Relaxed structures from a DFT study of an O vacancy near the interface of amorphous HfO2 on amorphous InGa3Zn2O8

They can include metastable forms and reference structures, such as a clean host or a free molecule. Learned potentials proposed many of the starting structures, and made any amorphous part.

A reaction's end (Ga30H2Hf40In10O159Zn20, charge +2), relaxed in r2SCAN:
261
Lattice="11 0 0 0 11 0 0 0 25.96" pbc="T T T"
Ga 0.978 4.932 0.129
H 6.155 3.044 0.173
O 0.729 1.337 0.368
O 5.866 8.711 0.423
Ga 1.77 9.373 0.531
O 4.495 5.614 0.624
O 10.33 5.903 0.695
O 0.222 8.313 0.721
O 4.04 10.914 0.707
O 3.243 8.286 0.885
In 9.824 2.5 1.161
O 8.059 9.806 1.174
Zn 4.797 1.504 1.484
Zn 7.554 0.663 1.569
Zn 7.353 7.868 1.584
O 1.753 5.556 1.699
O 7.206 5.856 1.737
O 6.095 2.8 1.913
Ga 4.654 9.565 1.924
In 9.986 9.722 1.949
O 1.128 10.378 1.98
Ga 1.402 1.271 2.148
Zn 5.591 4.74 2.062
Ga 0.202 6.824 2.186
O 3.118 1.992 2.348
O 9.446 0.811 2.432
O 0.57 2.978 2.412
O 9.235 7.641 2.519
O 8.775 3.645 2.588
In 3.224 6.822 2.637
O 5.966 0 2.687
Zn 2.633 3.851 2.706
Ga 8.755 5.496 2.781
O 5.08 7.91 2.895
O 1.426 7.882 3.111
O 4.157 4.96 3.384
O 3.469 9.996 3.431
Zn 7.309 2.818 3.509
O 10.531 5.621 3.469
Ga 1.56 9.649 3.777
Zn 3.682 0.806 3.911
Ga 0.203 4.003 3.938
O 1.223 0.687 4.122
O 10.235 9.683 4.093
Ga 6.701 10.666 4.343
In 10.059 0.803 4.519
O 8.14 6.041 4.462
O 1.909 4.172 4.598
In 8.999 7.987 4.596
O 7.039 8.891 4.607
Ga 5.418 7.88 4.696
O 7.958 0.984 4.862
O 3.218 6.842 4.912
O 6.464 3.536 5.04
O 10.258 2.911 5.066
Ga 3.429 5.031 5.215
O 3.595 1.897 5.389
Ga 7.073 5.137 5.604
O 1.611 9.315 5.623
O 5.739 6.392 5.696
O 5.793 0.204 5.854
In 1.798 1.233 6.149
Zn 4.989 2.86 6.202
Ga 2.694 7.992 6.203
O 4.521 8.649 6.319
O 9.698 7.908 6.524
O 10.781 0.333 6.586
Ga 7.383 1.058 6.7
Zn 10.992 9.322 6.71
Ga 10.378 3.401 6.833
O 4.046 4.495 6.879
Ga 4.693 10.359 7.051
O 7.841 5.16 7.299
O 10.465 5.155 7.29
O 0.986 2.688 7.387
Zn 5.585 7.203 7.412
O 2.994 10.97 7.428
O 6.271 2.266 7.547
O 9.027 2.304 7.558
Ga 9.06 6.581 7.635
O 8.274 10.731 7.722
O 1.975 7.412 7.775
Ga 9.854 0.638 8.211
O 7.343 7.622 8.211
Zn 0.863 5.858 8.319
O 5.753 10.391 8.532
In 7.635 3.562 8.677
O 0.374 9.802 8.676
Ga 4.169 4.627 8.819
Ga 7.402 9.405 8.818
O 4.506 6.611 8.899
Ga 2.178 10.295 8.942
Zn 1.734 2.647 9.072
Zn 5.432 1.456 9.154
O 3.743 2.824 9.163
O 10.157 6.878 9.224
Ga 2.814 7.347 9.494
O 5.978 4.583 9.638
O 2.325 5.426 9.629
O 3.442 9.129 9.602
O 1.931 0.749 9.999
O 9.868 1.004 10.037
Ga 10.678 8.673 10.008
O 7.129 2.012 10.079
O 8.906 9.329 10.098
In 6.299 6.627 10.178
O 8.834 4.143 10.439
O 6.393 8.834 10.463
O 1.292 7.822 10.619
Ga 9.52 5.855 10.693
Ga 4.822 9.843 10.701
O 4.828 0.659 10.783
O 1.096 3.116 10.802
Ga 8.271 0.922 11.015
Zn 0.445 0.446 11.138
In 3.315 1.966 11.212
O 8.116 6.858 11.185
Ga 1.823 4.768 11.448
Zn 7.166 3.47 11.504
O 3.539 3.998 11.7
O 10.937 5.306 11.713
Ga 7.924 8.81 11.664
O 5.044 6.676 11.856
O 0.046 9.603 11.87
In 10.219 3.149 12.026
O 7.691 10.676 12.226
O 4.475 9.329 12.407
O 8.304 2.114 12.501
Ga 4.726 5.051 12.522
Ga 1.113 8.049 12.5
O 10.941 1.298 12.822
O 2.1 6.327 12.825
O 2.8 0.943 12.946
O 6.275 4.176 12.974
Zn 5.679 8.031 13.174
O 1.29 3.735 13.33
O 10.578 7.396 13.422
O 7.568 8.256 13.364
Zn 10.361 10.425 13.474
Zn 3.446 10.232 13.63
O 9.709 4.183 13.869
Hf 0.248 5.511 13.88
Hf 7.418 0.827 14.079
Hf 1.522 1.942 14.088
O 2.086 8.627 14.071
O 4.332 5.239 14.386
Zn 8.92 7.469 14.472
O 5.72 2.057 14.697
Hf 3.188 6.919 14.681
O 8.93 10.7 14.751
Hf 5.819 4.046 15.015
O 4.927 7.942 14.967
O 0.563 10.87 15.061
O 6.117 10.637 15.232
O 8.439 2.157 15.37
O 1.695 5.648 15.352
O 2.984 2.394 15.511
O 3.335 10.557 15.536
O 7.407 5.071 15.647
O 0.326 2.296 15.728
O 10.13 5.935 15.661
Hf 9.213 4.064 15.872
Hf 9.943 0.893 16.104
Hf 4.608 1 16.091
O 7.984 7.915 16.097
Hf 1.597 9.492 16.123
Hf 6.19 8.889 16.359
O 2.712 7.663 16.585
O 0.03 8.145 16.656
O 5.464 4.005 17.027
Hf 0.746 6.242 17.036
O 0.001 4.121 17.144
Hf 1.837 2.991 17.152
O 5.53 7.217 17.537
O 10.18 10.433 17.493
O 5.991 1.233 17.574
Hf 9.178 8.572 17.625
O 8.494 4.338 17.833
Hf 6.864 5.644 17.752
O 7.542 9.766 17.806
O 3.541 1.891 17.887
O 9.559 1.883 17.91
O 4.985 9.739 17.886
O 2.192 10.062 17.905
O 2.251 4.83 17.979
Hf 3.736 8.1 18.387
O 1.085 1.734 18.559
O 8.293 6.936 18.611
Hf 5.344 2.853 18.759
O 10.827 5.799 18.878
Hf 10.085 3.698 18.962
O 1.708 7.531 18.966
Hf 10.126 0.446 19.248
Hf 6.455 10.941 19.156
Hf 2.747 0.492 19.286
O 6.16 4.787 19.425
O 10.201 8.534 19.475
O 3.884 6.447 19.612
O 7.01 2.161 19.747
Hf 1.836 5.62 19.855
O 4.714 0.925 19.969
O 3.322 9.434 20.074
O 8.397 10.809 20.091
Hf 9.531 6.686 20.239
O 0.828 10.817 20.212
O 0.816 3.879 20.268
O 4.241 3.422 20.39
O 9.869 2.117 20.508
Hf 1.067 8.792 20.455
O 9.058 4.677 20.558
O 6.192 9.687 20.844
O 2.459 1.566 21.123
Hf 4.782 5.293 21.088
Hf 7.67 3.291 21.258
O 0.429 6.823 21.255
O 8.205 7.637 21.413
Hf 0.655 2.262 21.478
O 2.723 5.536 21.665
Hf 8.118 9.672 21.784
Hf 4.43 9.063 21.85
Hf 4.28 2.003 21.971
O 6.708 4.928 21.962
O 5.273 7.15 21.959
O 10.252 9.553 21.964
O 2.35 8.458 22.095
O 6.304 2.105 22.389
O 4.359 10.956 22.549
O 4.341 3.952 22.869
Hf 7.091 6.703 22.906
Hf 1.762 6.722 23.006
O 8.668 2.966 23.072
O 0.605 3.486 23.052
O 0.486 0.993 23.212
O 8.178 0.009 23.369
O 7.022 8.7 23.382
O 9.053 6.122 23.559
Hf 0.051 10.062 23.692
Hf 9.909 4.332 23.872
O 0.572 8.145 23.939
O 4.27 8.861 24.034
O 3.297 1.707 24.056
Hf 7.287 1.674 24.15
O 3.253 6.266 24.31
O 0.488 5.755 24.407
O 5.979 6.078 24.555
Hf 4.008 10.815 24.592
Hf 1.383 2.152 24.669
Hf 4.228 4.432 24.775
O 6.084 0.155 24.905
O 9.625 9.517 24.931
O 1.926 10.292 24.887
Hf 7.536 9.608 25.108
O 5.83 3.076 25.196
Hf 10.12 7.344 25.153
H 8.366 4.304 25.302
Hf 4.577 7.403 25.449
O 10.758 3.498 25.506
O 2.413 3.817 25.462
O 8.142 7.541 25.596
Zn 7.523 5.586 25.778
O 8.262 1.618 25.94

A reaction's end (Ga30H2Hf40In10O159Zn20, charge +2), relaxed in r2SCAN:
261
Lattice="11 0 0 0 11 0 0 0 25.96" pbc="T T T"
O 6.416 8.091 0.027
Ga 0.867 4.794 0.221
H 7.521 3.725 0.309
O 0.659 1.348 0.376
Ga 1.801 9.3 0.557
O 4.291 10.968 0.628
O 4.56 5.687 0.708
O 0.593 7.934 0.714
O 3.478 8.437 0.869
Zn 4.774 1.858 1.018
O 10.287 5.796 0.969
In 9.794 2.416 1.145
O 7.629 9.946 1.288
Zn 7.283 0.856 1.705
O 1.862 5.471 1.679
O 7.187 5.878 1.828
In 9.755 9.806 1.854
O 0.99 10.324 1.901
Zn 7.077 8.024 1.987
Ga 1.42 1.267 2.141
O 6.226 2.633 2.112
Zn 5.731 4.57 2.142
Ga 4.482 9.786 2.094
O 3.166 2.01 2.179
Ga 0.517 6.737 2.251
O 9.066 7.802 2.339
O 0.596 3.025 2.376
O 9.318 0.822 2.474
In 3.47 6.752 2.47
O 8.889 3.685 2.58
Ga 8.91 5.562 2.589
Zn 2.666 3.823 2.719
O 5.198 8.095 2.864
O 5.755 0.067 2.976
O 1.704 7.864 3.093
O 4.248 4.914 3.384
O 3.299 10.179 3.437
O 10.615 5.776 3.564
Zn 4.042 0.995 3.739
Zn 7.551 2.823 3.66
Ga 1.467 9.651 3.733
Ga 0.197 4.053 3.911
O 1.166 0.747 4.042
O 10.318 9.641 3.996
O 8.224 6.042 4.336
In 10.083 0.793 4.528
In 9.101 7.939 4.52
Ga 6.746 10.654 4.461
O 1.928 4.255 4.563
O 7.113 8.876 4.583
Ga 5.43 7.894 4.726
O 8.008 0.996 4.919
O 3.454 6.909 4.865
O 10.258 2.954 5.04
O 6.56 3.581 5.069
Ga 3.479 5.063 5.182
O 3.675 1.962 5.285
Ga 7.209 5.187 5.562
O 1.617 9.312 5.582
O 5.892 6.443 5.707
O 5.877 0.22 5.97
In 1.893 1.236 6.034
Ga 2.757 8.029 6.137
Zn 5.052 2.902 6.19
O 4.576 8.697 6.332
O 10.827 0.329 6.55
O 9.747 7.91 6.479
Zn 0.035 9.316 6.714
Ga 7.456 1.101 6.776
Ga 10.441 3.4 6.819
O 4.085 4.539 6.848
Ga 4.739 10.381 7.123
O 1.056 2.657 7.322
O 7.926 5.189 7.281
O 10.529 5.153 7.289
O 3.025 0.005 7.397
Zn 5.659 7.216 7.419
O 6.315 2.322 7.565
O 9.088 2.307 7.568
Ga 9.114 6.615 7.631
O 2.027 7.447 7.714
O 8.332 10.746 7.762
Ga 9.94 0.624 8.22
O 7.405 7.651 8.222
Zn 0.919 5.892 8.284
O 5.793 10.421 8.606
In 7.691 3.603 8.681
O 0.385 9.852 8.667
Ga 4.205 4.668 8.792
Ga 7.448 9.425 8.85
O 4.544 6.655 8.883
Ga 2.2 10.347 8.919
Zn 1.767 2.665 9.031
O 3.77 2.867 9.141
Zn 5.467 1.534 9.178
O 10.203 6.912 9.212
Ga 2.852 7.399 9.451
O 6.011 4.623 9.597
O 2.364 5.476 9.595
O 3.476 9.183 9.563
O 1.953 0.784 9.991
Ga 10.712 8.709 10.017
O 9.919 1.023 10.05
O 7.18 2.045 10.082
O 8.939 9.35 10.123
In 6.331 6.649 10.185
O 8.867 4.166 10.444
O 6.423 8.841 10.479
O 1.341 7.868 10.594
Ga 9.556 5.879 10.677
Ga 4.865 9.892 10.683
O 4.846 0.713 10.786
O 1.131 3.154 10.771
Ga 8.309 0.929 11.011
Zn 0.494 0.468 11.168
In 3.327 2.011 11.207
O 8.152 6.871 11.185
Ga 1.843 4.826 11.403
Zn 7.22 3.474 11.543
O 3.54 4.045 11.671
O 10.978 5.339 11.685
Ga 7.949 8.813 11.682
O 5.073 6.707 11.853
O 0.074 9.626 11.854
In 10.271 3.144 12.007
O 7.701 10.686 12.218
O 4.499 9.381 12.393
O 8.351 2.106 12.503
Ga 4.739 5.081 12.498
Ga 1.137 8.073 12.487
O 2.102 6.354 12.81
O 10.997 1.308 12.86
O 2.839 0.984 12.952
O 6.232 4.133 12.968
Zn 5.681 8.071 13.183
O 1.294 3.757 13.344
O 10.586 7.437 13.4
O 7.579 8.261 13.376
Zn 10.343 10.414 13.466
Zn 3.457 10.248 13.639
O 9.706 4.207 13.795
Hf 0.238 5.546 13.853
Hf 7.421 0.821 14.075
Hf 1.589 1.992 14.105
O 2.108 8.645 14.059
O 4.277 5.256 14.343
Zn 8.922 7.494 14.508
O 5.739 2.029 14.686
Hf 3.171 6.934 14.682
O 8.894 10.675 14.756
Hf 5.695 4.018 15.016
O 4.907 7.96 14.965
O 0.455 10.718 15.075
O 8.498 2.146 15.343
O 1.65 5.69 15.348
O 6.103 10.627 15.273
O 3.072 2.509 15.508
O 3.274 10.621 15.539
O 7.282 5.08 15.579
O 10.058 5.973 15.606
O 0.484 2.093 15.82
Hf 9.091 4.124 15.768
Hf 9.934 0.835 16.121
Hf 4.607 1.009 16.096
O 7.936 7.901 16.132
Hf 1.568 9.455 16.131
Hf 6.155 8.87 16.398
O 2.696 7.666 16.592
O 10.986 8.117 16.707
O 5.399 3.914 17.009
O 10.935 4.095 17.019
Hf 0.672 6.208 17.047
Hf 1.833 2.977 17.172
O 5.458 7.184 17.533
O 10.075 10.388 17.546
O 5.949 1.194 17.621
O 8.419 4.265 17.699
Hf 9.124 8.494 17.707
Hf 6.824 5.63 17.758
O 3.481 1.841 17.895
O 9.507 1.817 17.936
O 4.928 9.704 17.946
O 7.472 9.686 17.901
O 2.106 10.083 17.909
O 2.167 4.819 18.009
Hf 3.679 8.062 18.406
O 8.241 6.837 18.633
O 1.028 1.823 18.671
Hf 5.284 2.843 18.78
Hf 10.023 3.642 18.863
O 10.749 5.746 18.883
O 1.645 7.501 18.968
Hf 6.373 10.901 19.195
Hf 10.016 0.4 19.29
Hf 2.664 0.474 19.301
O 6 4.806 19.365
O 10.13 8.439 19.537
O 3.817 6.46 19.68
O 6.918 2.13 19.798
Hf 1.769 5.61 19.903
O 4.632 0.897 19.996
O 3.233 9.394 20.093
O 8.309 10.779 20.146
O 8.817 4.504 20.239
O 0.74 10.802 20.216
O 0.688 3.902 20.338
O 4.163 3.405 20.403
Hf 9.464 6.507 20.365
Hf 0.978 8.763 20.471
O 9.746 2.075 20.591
O 6.121 9.702 20.964
O 2.395 1.538 21.146
Hf 4.747 5.282 21.113
O 0.431 6.806 21.244
Hf 7.702 3.157 21.303
O 8.001 7.638 21.253
Hf 0.592 2.234 21.438
O 2.659 5.556 21.737
Hf 4.365 8.998 21.838
Hf 8.072 9.562 21.799
Hf 4.236 1.945 21.942
O 6.656 4.798 21.904
O 10.199 9.483 21.929
O 5.325 7.117 22.005
O 2.279 8.45 22.17
O 6.275 1.97 22.437
O 9.222 5.737 22.361
O 4.195 10.904 22.526
O 4.277 3.89 22.875
Hf 7.252 6.532 22.856
O 0.509 3.457 23.044
Hf 1.658 6.763 23.033
O 0.372 0.924 23.223
O 8.477 3.054 23.337
O 8.583 10.739 23.538
O 7.365 8.495 23.554
Hf 9.876 4.464 23.73
Hf 10.607 10.127 23.727
O 0.236 8.155 23.911
O 3.147 1.661 24.035
O 4.34 8.868 24.012
Hf 6.982 1.918 24.371
O 5.822 5.872 24.418
O 3.146 6.303 24.368
O 0.397 5.778 24.52
Hf 3.844 10.79 24.546
Hf 1.263 2.15 24.638
O 6.07 0.128 24.657
Hf 4.165 4.409 24.744
O 8.589 6.091 24.706
O 1.886 10.214 24.932
Hf 7.482 9.763 25.156
O 5.468 2.893 25.33
Hf 4.588 7.388 25.337
O 2.313 3.797 25.432
Hf 10.184 7.297 25.383
O 10.575 3.511 25.489
O 9.56 9.322 25.523
H 7.994 4.087 25.812
O 8.186 1.438 25.936
Zn 7.075 6.028 25.92

A reaction's end (Ga30H2Hf40In10O159Zn20, charge +2), relaxed in r2SCAN:
261
Lattice="11 0 0 0 11 0 0 0 25.96" pbc="T T T"
O 8.128 2.032 0.046
O 0.702 1.358 0.445
H 7.581 2.779 0.354
O 5.856 8.643 0.447
Ga 1.658 9.358 0.547
O 4.091 10.945 0.648
O 0.072 8.339 0.744
O 4.42 5.637 0.78
O 9.886 6.056 0.828
Zn 4.795 1.791 0.934
O 3.199 8.343 0.868
O 8.042 10.249 0.892
In 9.98 2.531 1.289
O 1.629 5.733 1.458
Zn 7.362 0.847 1.726
O 7.093 5.748 1.698
Zn 6.89 7.725 1.893
Ga 4.573 9.583 1.901
In 9.788 9.784 1.951
O 1.072 10.382 1.991
O 6.196 2.576 2.109
Zn 5.593 4.53 2.09
Ga 0.268 6.863 2.053
Ga 1.509 1.271 2.185
O 3.272 1.895 2.263
O 9.356 0.896 2.494
O 0.709 3.011 2.507
In 3.254 6.636 2.524
O 8.733 7.931 2.465
O 8.84 3.716 2.556
Ga 8.804 5.582 2.55
O 5.102 7.876 2.878
O 5.904 10.878 2.858
O 1.51 7.848 3.051
O 10.534 5.8 3.42
O 3.459 9.966 3.427
Zn 3.007 3.313 3.511
O 4.226 4.889 3.5
Zn 7.515 2.835 3.622
Zn 4.162 0.738 3.721
Ga 1.588 9.615 3.721
Ga 0.274 4.173 3.906
O 1.224 0.702 4.098
O 10.194 9.67 4.076
O 8.114 6.028 4.315
In 10.101 0.83 4.523
Ga 6.743 10.587 4.468
In 8.933 7.966 4.564
O 1.924 4.397 4.744
Ga 5.284 7.848 4.727
O 6.948 8.82 4.815
O 7.996 0.939 4.922
O 3.34 6.992 4.872
O 10.306 3.01 5.005
O 3.642 2.015 5.083
O 6.556 3.519 5.088
Ga 3.557 5.211 5.321
Ga 7.126 5.165 5.552
O 1.601 9.348 5.591
O 5.7 6.33 5.706
O 5.764 0.274 5.886
In 1.9 1.22 6.038
Zn 5.019 2.854 6.161
Ga 2.697 8.067 6.213
O 4.525 8.66 6.407
O 9.715 7.883 6.473
O 10.809 0.352 6.561
Zn 10.947 9.347 6.636
Ga 7.422 1.106 6.737
Ga 10.455 3.397 6.788
O 4.065 4.462 6.919
Ga 4.747 10.363 7.109
O 1.071 2.655 7.313
O 10.499 5.129 7.338
O 7.874 5.2 7.263
O 3.046 0.038 7.388
Zn 5.661 7.202 7.417
O 9.07 2.322 7.531
O 6.281 2.302 7.557
Ga 9.107 6.588 7.632
O 8.301 10.748 7.731
O 2.013 7.386 7.75
Ga 9.895 0.646 8.195
O 7.39 7.638 8.222
Zn 0.906 5.844 8.332
O 0.394 9.804 8.633
O 5.801 10.422 8.582
In 7.683 3.598 8.656
Ga 4.207 4.638 8.849
Ga 7.447 9.418 8.836
O 4.55 6.623 8.903
Ga 2.188 10.329 8.887
Zn 1.76 2.648 9.032
Zn 5.462 1.511 9.185
O 3.77 2.835 9.18
O 10.197 6.898 9.222
Ga 2.855 7.37 9.473
O 3.473 9.166 9.524
O 6.023 4.595 9.649
O 2.37 5.445 9.636
O 1.947 0.757 9.971
O 9.903 1.011 10.022
Ga 10.719 8.687 9.994
O 7.177 2.04 10.063
O 8.942 9.34 10.104
In 6.331 6.639 10.198
O 8.863 4.165 10.429
O 6.418 8.838 10.473
O 1.343 7.845 10.608
Ga 9.555 5.872 10.69
Ga 4.846 9.868 10.668
O 4.852 0.684 10.801
O 1.133 3.128 10.771
Ga 8.306 0.941 11.006
Zn 0.474 0.443 11.128
In 3.315 1.974 11.211
O 8.154 6.873 11.195
Ga 1.853 4.776 11.446
Zn 7.197 3.492 11.504
O 3.564 4.002 11.711
O 10.966 5.311 11.71
Ga 7.952 8.824 11.67
O 5.071 6.665 11.869
O 0.073 9.6 11.866
In 10.249 3.158 12.021
O 7.717 10.691 12.213
O 4.451 9.316 12.359
O 8.33 2.126 12.494
Ga 4.757 5.042 12.541
Ga 1.135 8.043 12.495
O 10.957 1.296 12.805
O 2.115 6.322 12.831
O 2.795 0.932 12.932
O 6.303 4.165 12.998
Zn 5.679 8.055 13.158
O 1.295 3.725 13.319
O 10.593 7.393 13.421
O 7.572 8.274 13.366
Zn 10.375 10.431 13.464
Zn 3.45 10.22 13.61
O 9.721 4.186 13.87
Hf 0.263 5.508 13.888
Hf 7.43 0.832 14.075
Hf 1.53 1.933 14.088
O 2.096 8.613 14.075
O 4.347 5.225 14.402
Zn 8.933 7.48 14.463
O 5.728 2.054 14.711
Hf 3.201 6.904 14.689
O 8.941 10.703 14.738
Hf 5.832 4.038 15.042
O 4.938 7.935 14.955
O 0.572 10.864 15.061
O 6.131 10.627 15.222
O 8.447 2.153 15.368
O 1.706 5.631 15.365
O 2.991 2.384 15.504
O 3.336 10.544 15.517
O 0.324 2.295 15.719
O 7.416 5.061 15.676
O 10.147 5.923 15.671
Hf 9.227 4.061 15.878
Hf 9.948 0.883 16.106
Hf 4.61 0.978 16.086
O 8.007 7.902 16.096
Hf 1.603 9.472 16.113
Hf 6.204 8.87 16.347
O 2.73 7.647 16.589
O 0.044 8.126 16.671
Hf 1.842 2.977 17.148
O 5.471 4.018 17.067
Hf 0.758 6.223 17.06
O 0.009 4.109 17.157
O 5.552 7.199 17.542
O 10.177 10.412 17.488
O 5.986 1.231 17.569
Hf 9.185 8.547 17.637
O 8.507 4.324 17.844
Hf 6.87 5.611 17.797
O 7.548 9.749 17.795
O 3.537 1.866 17.875
O 9.559 1.866 17.91
O 4.984 9.727 17.854
O 2.2 10.031 17.897
O 2.257 4.806 17.999
Hf 3.756 8.073 18.393
O 1.087 1.713 18.539
O 8.286 6.923 18.647
Hf 5.327 2.833 18.779
O 10.828 5.78 18.907
Hf 10.095 3.681 18.973
O 1.725 7.491 18.967
Hf 6.453 10.928 19.128
Hf 10.118 0.422 19.248
Hf 2.73 0.466 19.265
O 6.219 4.731 19.508
O 10.207 8.501 19.484
O 3.911 6.419 19.632
O 6.988 2.148 19.763
Hf 1.848 5.589 19.881
O 4.687 0.914 19.965
O 3.328 9.389 20.076
O 8.379 10.799 20.077
O 0.823 10.771 20.185
O 0.818 3.858 20.303
Hf 9.519 6.68 20.284
O 4.202 3.419 20.387
Hf 1.09 8.761 20.448
O 9.887 2.089 20.497
O 9.058 4.658 20.558
O 6.168 9.651 20.755
O 2.41 1.521 21.11
Hf 4.782 5.285 21.145
Hf 7.608 3.371 21.24
O 0.424 6.815 21.269
Hf 0.624 2.243 21.505
O 8.2 7.641 21.486
O 2.716 5.554 21.703
Hf 8.059 9.684 21.776
Hf 4.216 1.954 21.943
Hf 4.468 9.022 21.855
O 10.198 9.554 21.948
O 5.249 7.112 22.02
O 6.7 4.975 22.053
O 2.334 8.448 22.117
O 6.247 2.102 22.364
O 4.382 10.911 22.539
O 4.303 3.9 22.859
Hf 1.716 6.732 23.036
Hf 7.099 6.779 23.043
O 8.592 2.963 23.057
O 0.582 3.454 23.102
O 0.372 0.963 23.23
O 6.786 8.817 23.229
O 8.15 0.043 23.396
O 9.12 6.055 23.444
Hf 10.938 10.015 23.688
O 3.175 1.599 23.945
Hf 9.861 4.276 23.891
O 0.52 8.126 23.989
Hf 7.126 1.652 24.081
O 4.186 8.811 24.064
O 3.115 6.225 24.411
O 0.412 5.757 24.498
O 5.8 5.947 24.569
Hf 3.913 10.757 24.564
Hf 1.34 2.067 24.671
O 6.01 0.122 24.837
Hf 4.321 4.338 24.759
O 9.477 9.364 24.842
O 1.818 10.319 24.918
Hf 9.972 7.294 25.128
O 7.892 7.43 25.135
Hf 7.381 9.542 25.101
H 8.251 4.347 25.207
O 5.54 2.83 25.284
O 2.485 3.678 25.41
Hf 4.447 7.345 25.466
O 10.764 3.541 25.57
Zn 7.4 5.565 25.783
Ga 1.168 4.846 25.947
